Relaxed point defects in NbTaC2 (I41/amd)

Each is one defect in a periodic cell, named by the atoms that it adds and removes. Nearby atoms may have rearranged, and its site needn't be the most stable one. Unless it was free, the lattice is the bulk crystal's, which may come from another functional.

One interstitial H atom (C8HNb4Ta4), relaxed in r2SCAN with the lattice free:
17
Lattice="2.2288 -2.2292 -4.4901 -2.2588 2.2581 -4.5196 4.5169 4.5166 0.0006" pbc="T T T"
C 0.005 0.044 -6.766
Nb 0.035 2.275 -6.795
C 2.263 2.308 -6.802
Ta 2.253 4.572 -6.724
H 5.124 1.737 -5.145
C 2.268 4.56 -4.573
C 2.262 0.048 -4.531
Ta 0.018 0.099 -4.547
Nb -2.074 2.313 -4.506
C 0.042 2.271 -4.512
Nb 2.195 2.29 -4.549
C 4.48 2.351 -4.463
Ta -0.001 4.401 -4.517
Nb 2.238 4.587 -2.459
C 0.012 0.03 -2.293
Ta 0.051 2.26 -2.266
C 2.281 2.301 -2.257
